Relaxed structures: amorphous Co77Y18B5

A learned potential made each cell by melting and quenching, and DFT then relaxed it at 0 K.

A cell of the glass, with its volume free (5 B, 77 Co and 18 Y atoms), relaxed in r2SCAN:
100
Lattice="11.1926 0 0 0 11.1926 0 0 0 11.1926" pbc="T T T"
Co 2.697 4.81 0.021
Co 3.327 9.034 0.327
Co 0.741 9.718 0.269
Co 2.538 0.122 0.374
Co 8.138 1.483 0.379
Co 6.007 2.424 0.47
Co 4.218 6.746 0.46
Y 11.057 1.3 0.736
Co 1.807 7.377 0.827
Co 5.744 8.752 0.852
Y 9.025 9.785 0.944
Y 0.084 4.773 1.034
Co 6.521 6.351 1.465
Co 2.279 2.837 1.646
Co 8.996 6.579 1.847
Co 11.032 7.999 1.807
Co 6.622 0.091 1.88
Co 4.339 1.49 1.908
Co 4.263 10.445 1.895
Co 9.237 3.22 1.978
Co 2.433 5.561 2.122
Co 1.866 9.391 2.322
Co 7.099 2.409 2.544
Co 7.422 8.369 2.472
Co 1.976 0.615 2.56
Co 8.925 0.884 2.562
Y 4.753 4.224 2.637
Co 7.64 4.64 2.788
Y 3.972 7.756 2.995
Co 10.977 10.59 2.955
Co 0.108 2.421 3.392
Co 1.026 6.88 3.405
Co 5.836 9.73 3.478
Co 9.557 8.208 3.594
Co 1.717 4.102 3.7
B 0.318 8.775 3.891
B 10.289 0.779 4.136
Co 2.946 2.198 4.054
Co 3.423 10.766 4.055
Y 10.119 5.071 4.228
B 1.464 10.13 4.16
Co 8.851 2.346 4.364
Y 6.871 6.773 4.444
Y 5.73 1.255 4.605
Co 2.663 5.872 4.705
Y 8.261 10.378 4.729
Co 1.155 0.831 4.817
Co 2.069 8.306 5.059
Co 7.314 3.948 5.185
Co 4.635 9.281 5.392
Co 11.044 10.083 5.466
Co 4.285 7.007 5.892
Co 10.22 1.267 6.047
Co 2.398 10.349 6.148
Co 3.323 1.305 6.207
Y 4.486 4.109 6.295
Co 9.454 3.517 6.365
Y 9.826 7.723 6.443
Y 1.165 3.252 6.489
Co 7.963 1.651 6.644
B 8.431 5.267 6.665
Co 6.538 5.908 6.863
Co 4.809 10.845 7.113
Y 1.666 6.502 7.22
Co 0.886 0.567 7.267
Co 5.758 1.778 7.409
Co 9.494 10.58 7.437
Y 6.415 8.536 7.47
Co 3.373 8.66 7.518
Co 0.766 9.387 7.594
Co 7.453 3.781 7.766
Co 7.174 11.127 7.929
Co 10.12 5.081 7.952
Co 4.413 6.581 8.156
Co 3.45 2.13 8.335
Co 8.24 6.374 8.549
Co 2.979 10.831 8.464
Y 10.032 2.221 8.813
Co 5.926 5.143 8.878
Co 3.28 4.45 8.978
Co 8.747 8.671 8.971
Co 0.846 4.75 9.25
Co 5.44 3.062 9.313
Co 7.344 1.852 9.373
Co 10.568 10.126 9.496
Co 1.096 0.339 9.574
Co 4.504 8.598 9.632
Co 1.908 8.972 9.571
Co 2.749 6.746 9.791
Co 8.462 11.076 9.801
B 2.827 1.182 9.932
Y 10.83 7.241 10.012
Co 1.587 2.808 10.096
Co 6.047 6.931 10.232
Co 6.951 9.251 10.151
Y 5.231 0.166 10.264
Y 8.002 4.465 10.818
Co 3.755 2.651 10.996
Co 5.07 4.7 11.008
Co 8.089 7.363 11.061

A cell of the glass, with its volume free (5 B, 77 Co and 18 Y atoms), relaxed in r2SCAN:
100
Lattice="11.1695 0 0 0 11.1695 0 0 0 11.1695" pbc="T T T"
Co 2.676 3.803 0.091
Y 2.312 7.872 0.13
Co 8.56 1.597 0.419
Y 9.926 8.211 0.357
Co 4.602 1.508 0.539
Co 8.763 3.895 0.714
Y 1.441 10.976 1.196
Y 7.022 6.159 1.397
Co 4.664 4.123 1.465
Co 2.557 2.244 1.674
Co 2.689 5.472 1.717
Co 6.831 3.143 1.826
Co 9.708 5.672 1.884
Co 4.547 6.956 2.004
Y 4.378 10.116 2.167
Co 0.822 4.094 2.276
Co 0.584 6.681 2.28
Y 9.592 0.036 2.361
Co 6.847 0.813 2.361
Co 4.738 2.036 2.794
Co 0.554 8.976 2.864
Co 2.638 7.713 2.994
Co 9.71 7.694 3.062
Co 0.843 1.921 3.311
Y 9.352 3.224 3.38
Y 7.185 9.104 3.409
B 3.806 5.496 3.489
Co 2.991 3.509 3.638
Co 2.984 0.895 3.748
Co 5.482 4.329 3.835
Co 1.798 5.59 4.021
Co 6.662 2.31 4.106
Co 10.638 5.602 4.144
Co 2.415 9.653 4.248
Co 5.225 6.73 4.298
Co 0.624 11.026 4.344
Co 5.607 0.105 4.443
Co 9.815 9.628 4.427
Co 0.749 3.657 4.872
Y 7.969 6.296 4.881
Co 4.636 9.011 4.921
Co 3.097 7.06 5.165
Co 4.632 2.084 5.328
Y 0.418 8.023 5.501
Co 10.885 1.618 5.647
Co 7.571 3.659 5.641
Y 8.166 0.554 5.742
Co 2.142 1.887 5.663
Co 3.478 11.113 5.851
Co 9.803 4.358 5.985
B 10.582 10.7 6.006
Co 8.703 8.693 6.159
Co 5.966 5.238 6.282
Co 6.508 9.27 6.339
Y 3.334 4.378 6.372
Co 0.673 5.544 6.4
Co 2.858 8.885 6.623
Co 4.921 7.343 6.738
Co 1.239 10.597 6.802
Co 5.454 0.193 7.015
B 4.625 9.517 6.997
Co 9.63 6.703 7.089
Co 0.478 3.236 7.233
Co 9.231 2.747 7.514
Co 2.522 6.734 7.499
Co 3.755 1.8 7.726
Co 7.988 4.981 7.695
Co 10.411 0.781 7.808
Y 6.356 2.715 7.857
Co 1.549 1.351 7.97
Co 7.409 10.546 8.177
B 1.218 5.008 8.26
Y 10.112 9.33 8.341
Co 3.311 10.692 8.262
Co 10.278 4.8 8.409
Co 5.119 5.515 8.48
Co 0.485 6.895 8.586
Y 7.133 7.397 8.714
Co 1.828 8.77 8.665
Co 5.443 9.598 8.835
Co 2.198 3.356 8.952
Co 4.056 7.708 9.004
B 9.767 6.726 9.109
Co 8.499 1.1 9.202
Co 5.154 0.767 9.441
Co 2.833 5.509 9.47
Co 8.61 3.438 9.624
Co 1.102 10.787 9.565
Co 4.464 3.325 9.873
Co 2.874 1.329 10.085
Co 6.538 4.612 10.186
Co 8.708 5.659 10.34
Y 0.002 2.249 10.428
Co 3.817 10.233 10.523
Co 10.083 11.036 10.558
Co 6.573 2.332 10.782
Y 0.277 5.316 10.854
Co 4.595 5.864 10.9
Co 5.053 8.224 11.135
Y 6.999 10.465 11.065

A cell of the glass, with its volume free (5 B, 77 Co and 18 Y atoms), relaxed in r2SCAN:
100
Lattice="11.1712 0 0 0 11.1712 0 0 0 11.1712" pbc="T T T"
Y 9.199 7.365 0.022
Co 7.605 2.245 0.132
Co 6.5 9.53 0.063
Co 0.169 11.021 0.207
Co 0.437 3.461 0.428
Co 0.866 8.143 0.519
B 2.936 8.323 0.586
Co 5.635 0.966 0.749
B 7.445 0.017 0.915
Y 2.625 1.456 1.027
Co 4.233 10.227 1.1
Co 2.659 6.264 1.155
Y 5.135 4.094 1.472
Co 7.334 5.913 1.54
Co 9.258 0.557 1.626
Y 9.018 3.807 1.76
Co 8.049 9.309 1.819
Co 10.422 9.418 1.79
Co 2.072 4.206 1.874
Co 1.805 9.976 1.958
Y 5.273 7.633 2.214
Co 7.188 1.487 2.537
Y 0.215 6.25 2.559
Co 6.207 10.454 2.598
Co 0.162 0.296 2.714
Co 0.457 2.683 2.739
Co 2.476 7.938 2.722
Co 4.628 0.957 3.101
Co 3.792 9.869 3.299
Co 2.357 0.633 3.523
Co 3.145 5.628 3.492
Co 9.602 1.777 3.585
Co 6.878 5.065 3.625
Co 3.104 2.949 3.666
Co 5.653 2.816 3.833
Y 8.487 7.355 3.806
Co 1.095 4.354 4.24
Y 8.667 10.544 4.349
Co 7.873 3.011 4.371
Co 10.03 3.988 4.403
Co 5.938 9.22 4.599
Co 3.768 8.038 4.725
Y 0.772 9.237 4.665
Co 4.807 4.685 4.785
Co 6.277 0.922 5.034
Co 1.853 6.693 5.01
Co 5.965 6.767 5.07
Y 0.751 1.607 5.382
Co 10.907 6.324 5.535
Co 4.103 2.429 5.737
Co 2.631 4.236 5.824
Y 3.848 10.814 5.853
Co 6.35 3.499 6.106
Co 3.832 6.193 6.214
Co 9.718 8.211 6.309
Y 8.482 5.267 6.393
Co 11.144 3.905 6.466
Co 7.45 8.127 6.602
Y 8.68 1.702 6.687
Co 5.046 8.331 6.71
Co 6.628 10.395 6.657
Co 2.549 8.234 6.891
B 8.536 9.941 6.931
Co 10.41 10.403 7.119
Co 5.77 1.571 7.315
Co 5.958 6.024 7.312
Co 2.063 2.866 7.622
Co 4.456 4.076 7.565
Co 0.408 8.379 7.65
Y 1.34 5.781 7.856
Co 11.085 2.159 8.018
B 3.807 8.852 8.303
Co 4.924 10.486 8.294
Co 3.82 1.708 8.429
Y 1.786 10.859 8.415
Co 6.847 3.653 8.45
Co 4.019 6.816 8.458
Co 9.787 7.015 8.454
Co 6.2 8.348 8.771
Co 8.552 9.046 8.775
Co 7.597 6.323 8.923
Co 10.156 0.286 9.079
Y 7.224 0.379 9.379
Y 9.705 4.157 9.425
Co 5.428 5.23 9.538
Co 2.2 8.015 9.553
Co 10.971 9.255 9.74
B 0.278 7.324 9.762
Co 0.913 1.862 10.033
Co 5.41 2.57 10.02
Y 2.873 4.075 10.115
Co 4.19 0.306 10.203
Co 4.386 8.961 10.254
Co 7.246 4.597 10.747
Co 4.071 6.726 10.761
Co 6.375 7.061 10.833
Co 2.235 10.019 10.844
Co 9.876 1.723 10.865
Co 0.648 5.702 10.932
Co 9.037 10.265 10.942

A cell of the glass, with its volume free (5 B, 77 Co and 18 Y atoms), relaxed in r2SCAN:
100
Lattice="11.1993 0 0 0 11.1993 0 0 0 11.1993" pbc="T T T"
Y 4.141 5.771 0.172
Y 1.143 4.428 0.317
Co 8.669 1.162 0.49
Co 5.865 8.065 0.497
Co 10.244 2.745 0.584
Co 3.11 2.377 0.681
Co 3.585 9.119 0.682
Co 2.433 0.09 0.862
Co 10.857 0.125 1.03
Co 10.504 8.898 1.099
Co 4.706 0.473 1.226
Co 6.674 5.989 1.174
Co 8.422 10.298 1.339
Co 9.166 5.06 1.446
Co 10.766 6.554 1.45
Co 1.716 7.829 1.471
Co 6.097 9.938 1.839
Co 0.866 1.899 1.935
Co 7.069 1.039 2.1
Y 5.234 3.185 2.236
B 2.488 3.08 2.41
Co 1.26 10.127 2.526
Co 8.231 3.118 2.582
Co 9.646 1.252 2.783
Y 8.227 7.893 2.777
Co 3.635 10 2.766
Co 10.553 3.761 2.884
Co 2.853 1.129 3.028
Co 10.115 10.16 3.1
Co 7.315 5.194 3.153
Y 4.976 7.365 3.167
Co 11.164 8.033 3.173
Y 1.841 5.547 3.335
Co 7.87 10.621 3.683
Co 9.92 5.977 3.782
Co 2.239 8.316 3.879
Co 0.604 0.683 4.059
Co 1.362 2.991 4.064
Y 5.403 0.218 4.298
Co 7.844 1.798 4.614
Co 10.296 2.423 4.844
Co 8.672 4.166 4.788
Co 2.561 10.486 4.843
Co 0.335 9.688 5
Co 9.606 0.13 5.116
Co 7.605 6.54 5.117
Co 0.388 7.173 5.208
Co 9.234 8.937 5.186
Co 6.743 8.958 5.183
Y 5.527 4.395 5.34
Co 4.235 8.862 5.309
Co 10.986 4.64 5.378
Co 3.236 6.638 5.456
Y 3.093 1.756 5.862
Co 2.388 4.535 5.938
Co 9.606 6.762 6.18
Co 5.645 7.179 6.211
Co 7.537 10.858 6.245
Co 1.966 8.432 6.28
Co 0.849 2.892 6.499
Co 0.124 0.674 6.599
Co 8.955 1.921 6.699
Co 1.798 10.451 7.141
Co 8.088 8.51 7.211
Co 10.831 8.948 7.191
Co 4.166 5.466 7.375
Y 8.183 4.897 7.491
Co 3.66 7.686 7.556
Y 4.775 10.195 7.624
Y 0.847 6.017 7.706
Co 9.291 10.963 7.719
Y 6.38 1.86 8.026
Co 1.927 1.115 8.383
Co 9.782 7.08 8.631
B 9.302 9.13 8.712
Y 10.674 2.915 8.807
Y 2.995 3.473 8.808
Co 1.6 8.556 8.761
Co 5.548 4.418 8.884
Y 6.154 7.18 8.921
Co 0.211 10.797 8.939
Co 7.425 10.215 9.16
Co 8.675 1.241 9.398
Co 2.798 6.361 9.357
B 10.819 8.742 9.486
Co 2.703 10.408 9.629
Co 3.982 8.399 9.746
Co 3.926 1.005 10.102
Co 10.011 5.408 10.31
Co 9.602 10.314 10.385
B 10.422 0.979 10.456
Co 0.42 7.148 10.505
Co 5.433 10.117 10.465
Co 1.195 1.382 10.6
Co 5.126 2.867 10.58
Y 7.677 3.772 10.742
B 2.281 7.872 10.682
Y 8.559 7.72 10.841
Co 6.498 0.961 10.859
Co 0.993 9.638 11.007
